Relaxed structures from a DFT study of atomic H adsorbed on chlorinated α-Al2O3(0001), with 5.1 terminal Cl and 5.1 bridging OH per nm²

They can include metastable forms and reference structures, such as a clean host or a free molecule. Learned potentials proposed many of the starting structures, and made any amorphous part.

A slab (Al56Cl14H15O84, net moment 1 μB), relaxed in r2SCAN+rVV10 with the first 49 atoms held:
169
Lattice="12.5758 0 0 -6.2879 10.891 0 0 0 29" pbc="T T F"
Cl 7.958 1.451 5
Cl 3.473 2.996 5
Cl -1.035 4.543 5
Cl 7.07 6.114 5
Cl 2.557 7.667 5
Cl -1.926 9.218 5
Cl 6.163 10.778 5.001
H 1.761 1.189 6.833
H 9.84 2.751 6.829
H 5.354 4.301 6.833
H 0.86 5.86 6.831
H -3.632 7.416 6.831
H 4.453 8.972 6.831
H -0.038 10.528 6.832
Al 7.937 1.525 7.087
Al 3.446 3.079 7.087
Al -1.046 4.635 7.087
Al 7.04 6.192 7.087
Al 2.547 7.748 7.087
Al -1.944 9.303 7.087
Al 6.141 10.86 7.087
O 1.212 1.088 7.631
O 9.296 2.645 7.631
O 4.805 4.2 7.631
O 0.312 5.756 7.629
O -4.177 7.312 7.631
O 3.905 8.868 7.629
O -0.585 10.424 7.63
O 10.987 0.624 7.8
O 3.785 1.535 7.829
O 6.496 2.179 7.801
O -0.706 3.09 7.828
O 2.005 3.735 7.8
O 7.378 4.646 7.828
O -2.487 5.291 7.801
O 2.886 6.202 7.827
O 5.598 6.847 7.8
O -1.605 7.758 7.828
O 1.106 8.403 7.801
O 6.479 9.314 7.828
O -3.385 9.959 7.801
O 1.988 10.87 7.827
Al 5.338 1.126 8.641
Al 0.847 2.682 8.64
Al 8.931 4.238 8.641
Al 4.44 5.794 8.639
Al -0.051 7.349 8.64
Al -4.543 8.906 8.641
Al 3.542 10.462 8.64
Al 2.734 0.52 8.987
Al 10.819 2.077 8.986
Al 6.328 3.632 8.987
Al 1.836 5.187 8.986
Al -2.655 6.744 8.986
Al 5.43 8.3 8.986
Al 0.938 9.856 8.986
O 4.308 0.078 9.88
O 6.746 0.546 9.912
O 9.61 0.965 9.923
O -0.185 1.635 9.879
O 2.255 2.103 9.911
O 5.119 2.52 9.923
O 7.902 3.19 9.882
O 10.339 3.658 9.914
O 0.627 4.076 9.923
O 3.41 4.746 9.879
O 5.849 5.214 9.913
O 8.711 5.632 9.924
O -1.082 6.302 9.88
O 1.356 6.769 9.91
O 4.22 7.188 9.922
O 7.002 7.858 9.881
O -3.135 8.325 9.913
O -0.272 8.743 9.923
O 2.512 9.414 9.879
O 4.95 9.882 9.913
O -4.764 10.298 9.924
Al 12.562 0.005 10.737
Al 8.073 1.558 10.738
Al 3.579 3.115 10.736
Al -0.912 4.67 10.737
Al 7.173 6.226 10.737
Al 2.681 7.783 10.733
Al -1.81 9.338 10.737
Al 5.408 1.03 11.244
Al 0.915 2.586 11.244
Al 9.003 4.138 11.248
Al 4.51 5.698 11.244
Al 0.017 7.253 11.243
Al -4.475 8.809 11.246
Al 3.612 10.366 11.245
O 8.36 0.071 12.056
O 11.221 0.485 12.075
O 1.091 0.951 12.092
O 3.869 1.625 12.056
O 6.732 2.045 12.069
O 9.176 2.509 12.111
O -0.623 3.18 12.061
O 2.241 3.601 12.069
O 4.68 4.068 12.103
O 7.463 4.736 12.06
O -2.251 5.156 12.071
O 0.188 5.624 12.102
O 2.97 6.292 12.057
O 5.834 6.712 12.071
O 8.274 7.179 12.105
O -1.522 7.848 12.059
O 1.343 8.267 12.064
O 3.786 8.735 12.102
O 6.561 9.402 12.065
O -3.149 9.823 12.07
O -0.709 10.29 12.103
Al 2.659 0.514 12.996
Al 10.75 2.065 13.024
Al 6.252 3.626 13.001
Al 1.76 5.182 13
Al -2.73 6.737 13.003
Al 5.353 8.293 13.007
Al 0.866 9.848 12.999
Al 8.136 1.465 13.335
Al 3.648 3.021 13.335
Al -0.844 4.576 13.335
Al 7.241 6.131 13.336
Al 2.75 7.689 13.33
Al -1.74 9.244 13.337
Al -6.232 10.802 13.334
O 6.979 0.413 14.18
O 9.678 1.05 14.173
O 2.492 1.969 14.177
O 5.199 2.608 14.155
O -2.001 3.529 14.188
O 0.708 4.167 14.154
O 6.082 5.082 14.183
O 8.792 5.72 14.159
O 1.594 6.639 14.181
O 4.299 7.278 14.156
O -2.898 8.194 14.185
O -0.188 8.83 14.155
O 5.187 9.755 14.204
O -4.679 10.387 14.154
O -0.303 1.502 14.326
O 2.382 9.287 14.326
O 7.77 3.058 14.356
O 3.282 4.612 14.359
O -1.209 6.169 14.355
O 6.874 7.723 14.356
O -2.107 10.836 14.357
Al 5.539 1.065 14.897
Al 1.043 2.617 14.885
Al 9.13 4.175 14.899
Al 4.64 5.734 14.897
Al 0.152 7.287 14.897
Al -4.342 8.844 14.895
Al 3.742 10.405 14.914
H 1.842 9.177 15.128
H 11.781 1.296 15.178
H 7.225 2.951 15.155
H 2.737 4.498 15.157
H -1.751 6.06 15.156
H 6.339 7.608 15.161
H -2.658 10.733 15.153
H 11.176 0.718 16.387
Cl 5.54 1.15 16.985
Cl 1.068 2.702 16.975
Cl 9.105 4.24 16.989
Cl 4.642 5.83 16.985
Cl 0.134 7.361 16.986
Cl -4.377 8.923 16.984
Cl 3.447 10.217 17.022

A slab (Al56Cl14H15O84, net moment 1 μB), relaxed in r2SCAN+rVV10 with the first 49 atoms held:
169
Lattice="12.5758 0 0 -6.2879 10.891 0 0 0 29" pbc="T T F"
Cl 7.958 1.451 5
Cl 3.473 2.996 5
Cl -1.035 4.543 5
Cl 7.07 6.114 5
Cl 2.557 7.667 5
Cl -1.926 9.218 5
Cl 6.163 10.778 5.001
H 1.761 1.189 6.833
H 9.84 2.751 6.829
H 5.354 4.301 6.833
H 0.86 5.86 6.831
H -3.632 7.416 6.831
H 4.453 8.972 6.831
H -0.038 10.528 6.832
Al 7.937 1.525 7.087
Al 3.446 3.079 7.087
Al -1.046 4.635 7.087
Al 7.04 6.192 7.087
Al 2.547 7.748 7.087
Al -1.944 9.303 7.087
Al 6.141 10.86 7.087
O 1.212 1.088 7.631
O 9.296 2.645 7.631
O 4.805 4.2 7.631
O 0.312 5.756 7.629
O -4.177 7.312 7.631
O 3.905 8.868 7.629
O -0.585 10.424 7.63
O 10.987 0.624 7.8
O 3.785 1.535 7.829
O 6.496 2.179 7.801
O -0.706 3.09 7.828
O 2.005 3.735 7.8
O 7.378 4.646 7.828
O -2.487 5.291 7.801
O 2.886 6.202 7.827
O 5.598 6.847 7.8
O -1.605 7.758 7.828
O 1.106 8.403 7.801
O 6.479 9.314 7.828
O -3.385 9.959 7.801
O 1.988 10.87 7.827
Al 5.338 1.126 8.641
Al 0.847 2.682 8.64
Al 8.931 4.238 8.641
Al 4.44 5.794 8.639
Al -0.051 7.349 8.64
Al -4.543 8.906 8.641
Al 3.542 10.462 8.64
Al 2.733 0.521 8.987
Al 10.82 2.076 8.988
Al 6.329 3.633 8.988
Al 1.836 5.186 8.983
Al -2.657 6.743 8.985
Al 5.429 8.302 8.987
Al 0.938 9.855 8.982
O 4.307 0.08 9.879
O 6.746 0.548 9.912
O 9.612 0.967 9.924
O -0.185 1.637 9.882
O 2.255 2.102 9.911
O 5.122 2.52 9.927
O 7.901 3.189 9.888
O 10.339 3.658 9.919
O 0.627 4.074 9.925
O 3.412 4.745 9.878
O 5.851 5.214 9.917
O 8.711 5.632 9.927
O -1.086 6.298 9.881
O 1.352 6.762 9.897
O 4.223 7.185 9.915
O 7 7.859 9.884
O -3.138 8.325 9.912
O -0.28 8.745 9.914
O 2.512 9.415 9.87
O 4.954 9.888 9.914
O -4.764 10.298 9.927
Al 12.562 0.011 10.745
Al 8.075 1.558 10.737
Al 3.579 3.116 10.734
Al -0.91 4.664 10.745
Al 7.173 6.228 10.741
Al 2.681 7.778 10.719
Al -1.815 9.339 10.729
Al 5.409 1.033 11.241
Al 0.913 2.589 11.249
Al 4.51 5.702 11.248
Al 0.004 7.239 11.226
Al -4.482 8.813 11.248
Al 9.007 4.138 11.255
Al 3.618 10.369 11.252
O 8.357 0.075 12.047
O 1.326 8.254 12.011
O 11.222 0.494 12.088
O 1.086 0.952 12.094
O 3.873 1.625 12.055
O 6.736 2.031 12.091
O 9.182 2.509 12.124
O -0.624 3.183 12.07
O 2.248 3.604 12.067
O 4.688 4.067 12.107
O 7.466 4.737 12.068
O -2.248 5.163 12.083
O 0.189 5.626 12.099
O 2.972 6.3 12.053
O 5.833 6.715 12.079
O 8.272 7.183 12.108
O -1.522 7.852 12.055
O 3.79 8.727 12.063
O 6.556 9.406 12.074
O -3.147 9.826 12.068
O -0.703 10.298 12.104
Al 0.881 9.81 12.949
Al 2.65 0.515 12.99
Al 6.26 3.629 13.007
Al 1.77 5.195 12.994
Al -2.731 6.745 13.001
Al 5.333 8.306 13.008
Al 10.757 2.066 13.054
Al 8.155 1.453 13.335
Al 3.654 3.022 13.331
Al -0.837 4.592 13.347
Al 7.24 6.14 13.343
Al 2.735 7.747 13.323
Al -1.737 9.247 13.327
Al 6.328 10.802 13.352
O 0.718 4.176 14.138
O -0.176 8.853 14.143
O 7.021 0.372 14.228
O 9.672 1.04 14.194
O 2.502 1.962 14.166
O 5.209 2.599 14.157
O -1.993 3.541 14.203
O 6.079 5.087 14.189
O 8.799 5.729 14.164
O 1.614 6.647 14.174
O 4.281 7.298 14.155
O -2.891 8.197 14.179
O 5.137 9.75 14.198
O -4.684 10.384 14.156
O -0.281 1.508 14.366
O 7.772 3.055 14.358
O 3.293 4.601 14.374
O -1.163 6.197 14.396
O 6.875 7.727 14.375
O -2.104 10.831 14.358
Al 5.535 1.056 14.883
Al 1.069 2.638 14.882
Al 9.132 4.182 14.904
Al 4.629 5.751 14.888
Al 0.213 7.343 14.904
Al -4.335 8.844 14.898
Al 3.854 10.52 15.13
H -0.698 1.261 15.249
H 7.228 2.958 15.159
H 2.758 4.458 15.178
H -1.735 6.096 15.174
H 6.341 7.602 15.179
H -2.658 10.722 15.151
H 1.492 10.464 15.479
O 2.267 10.117 16.012
H 1.986 9.357 16.551
Cl 11.23 0.315 16.868
Cl 1.315 2.918 16.945
Cl 5.608 1.091 16.975
Cl 9.07 4.251 16.994
Cl 4.672 5.91 16.978
Cl 0.329 7.54 17.003
Cl -4.266 8.93 16.987

A slab (Al56Cl14H15O84, net moment 1 μB), relaxed in r2SCAN+rVV10 with the first 49 atoms held:
169
Lattice="12.5758 0 0 -6.2879 10.891 0 0 0 29" pbc="T T F"
Cl 7.96 1.45 5
Cl 3.47 3 5
Cl -1.03 4.54 5
Cl 7.07 6.11 5
Cl 2.56 7.67 5
Cl -1.93 9.22 5
Cl 6.16 10.78 5
H 1.76 1.19 6.83
H 9.84 2.75 6.83
H 5.35 4.3 6.83
H 0.86 5.86 6.83
H -3.63 7.42 6.83
H 4.45 8.97 6.83
H -0.04 10.53 6.83
Al 7.94 1.52 7.09
Al 3.45 3.08 7.09
Al -1.05 4.64 7.09
Al 7.04 6.19 7.09
Al 2.55 7.75 7.09
Al -1.94 9.3 7.09
Al 6.14 10.86 7.09
O 1.21 1.09 7.63
O 9.3 2.64 7.63
O 4.8 4.2 7.63
O 0.31 5.76 7.63
O -4.18 7.31 7.63
O 3.9 8.87 7.63
O -0.58 10.42 7.63
O 10.99 0.62 7.8
O 3.78 1.54 7.83
O 6.5 2.18 7.8
O -0.71 3.09 7.83
O 2 3.74 7.8
O 7.38 4.65 7.83
O -2.49 5.29 7.8
O 2.89 6.2 7.83
O 5.6 6.85 7.8
O -1.6 7.76 7.83
O 1.11 8.4 7.8
O 6.48 9.31 7.83
O -3.38 9.96 7.8
O 1.99 10.87 7.83
Al 5.34 1.13 8.64
Al 0.85 2.68 8.64
Al 8.93 4.24 8.64
Al 4.44 5.79 8.64
Al -0.05 7.35 8.64
Al -4.54 8.91 8.64
Al 3.54 10.46 8.64
Al 2.736 0.521 8.987
Al 10.819 2.076 8.985
Al 6.33 3.633 8.988
Al 1.836 5.188 8.986
Al -2.655 6.745 8.986
Al 5.431 8.298 8.989
Al 0.939 9.854 8.986
O 4.31 0.08 9.878
O 6.748 0.547 9.912
O 9.611 0.964 9.923
O -0.183 1.633 9.88
O 2.256 2.102 9.911
O 5.12 2.521 9.922
O 7.901 3.191 9.881
O 10.338 3.658 9.913
O 0.627 4.075 9.924
O 3.411 4.745 9.88
O 5.85 5.214 9.912
O 8.711 5.631 9.924
O -1.082 6.302 9.879
O 1.357 6.769 9.913
O 4.222 7.187 9.924
O 7.004 7.859 9.882
O -3.133 8.327 9.91
O -0.27 8.744 9.922
O 2.512 9.412 9.882
O 4.95 9.88 9.914
O -4.762 10.301 9.923
Al 12.563 0.003 10.737
Al 8.073 1.559 10.737
Al 3.58 3.115 10.735
Al -0.912 4.67 10.736
Al 7.173 6.229 10.737
Al 2.684 7.781 10.738
Al -1.809 9.339 10.735
Al 5.41 1.031 11.244
Al 0.915 2.586 11.243
Al 9 4.142 11.245
Al 4.511 5.698 11.245
Al 0.019 7.253 11.244
Al -4.474 8.809 11.245
Al 3.614 10.361 11.248
O 8.362 0.068 12.059
O 11.224 0.488 12.071
O 1.088 0.956 12.102
O 3.87 1.625 12.057
O 6.733 2.044 12.071
O 9.173 2.511 12.105
O -0.623 3.18 12.06
O 2.242 3.599 12.065
O 4.685 4.067 12.103
O 7.46 4.735 12.065
O -2.25 5.155 12.07
O 0.19 5.622 12.103
O 2.971 6.294 12.057
O 5.832 6.708 12.075
O 8.278 7.174 12.093
O -1.519 7.849 12.056
O 1.344 8.268 12.069
O 3.787 8.732 12.111
O 6.564 9.404 12.061
O -3.148 9.824 12.068
O -0.708 10.291 12.102
Al 2.659 0.515 13
Al 10.745 2.069 13.003
Al 6.253 3.626 13.007
Al 1.765 5.18 12.999
Al -2.729 6.738 12.997
Al 5.362 8.289 13.023
Al 0.863 9.849 13.001
Al 8.14 1.464 13.335
Al 3.649 3.022 13.331
Al -0.841 4.576 13.336
Al 7.244 6.135 13.334
Al 2.748 7.688 13.335
Al -1.741 9.244 13.334
Al -6.233 10.799 13.335
O 6.982 0.414 14.182
O 9.691 1.053 14.159
O 2.494 1.972 14.181
O 5.198 2.61 14.157
O -1.999 3.526 14.185
O 0.711 4.163 14.155
O 6.087 5.088 14.205
O 8.796 5.72 14.155
O 1.59 6.637 14.181
O 4.289 7.274 14.173
O -2.897 8.192 14.177
O -0.19 8.832 14.155
O 5.186 9.753 14.188
O -4.68 10.39 14.154
O 3.282 4.62 14.326
O 6.884 7.727 14.325
O -0.31 1.502 14.355
O 7.772 3.056 14.356
O -1.208 6.168 14.357
O 2.381 9.281 14.355
O -2.106 10.835 14.358
Al 5.539 1.066 14.897
Al 1.05 2.62 14.897
Al 9.133 4.176 14.895
Al 4.641 5.738 14.915
Al 0.15 7.288 14.897
Al -4.346 8.841 14.885
Al 3.742 10.399 14.899
H 2.742 4.509 15.128
H 11.724 1.392 15.156
H 7.238 2.94 15.161
H -1.759 6.065 15.152
H 6.391 7.522 15.176
H 1.836 9.175 15.155
H -2.652 10.722 15.157
H 5.786 6.935 16.398
Cl 5.543 1.16 16.985
Cl 1.031 2.691 16.986
Cl 9.096 4.254 16.984
Cl 4.334 5.549 17.021
Cl 0.148 7.373 16.985
Cl -4.322 8.925 16.975
Cl 3.718 10.464 16.988
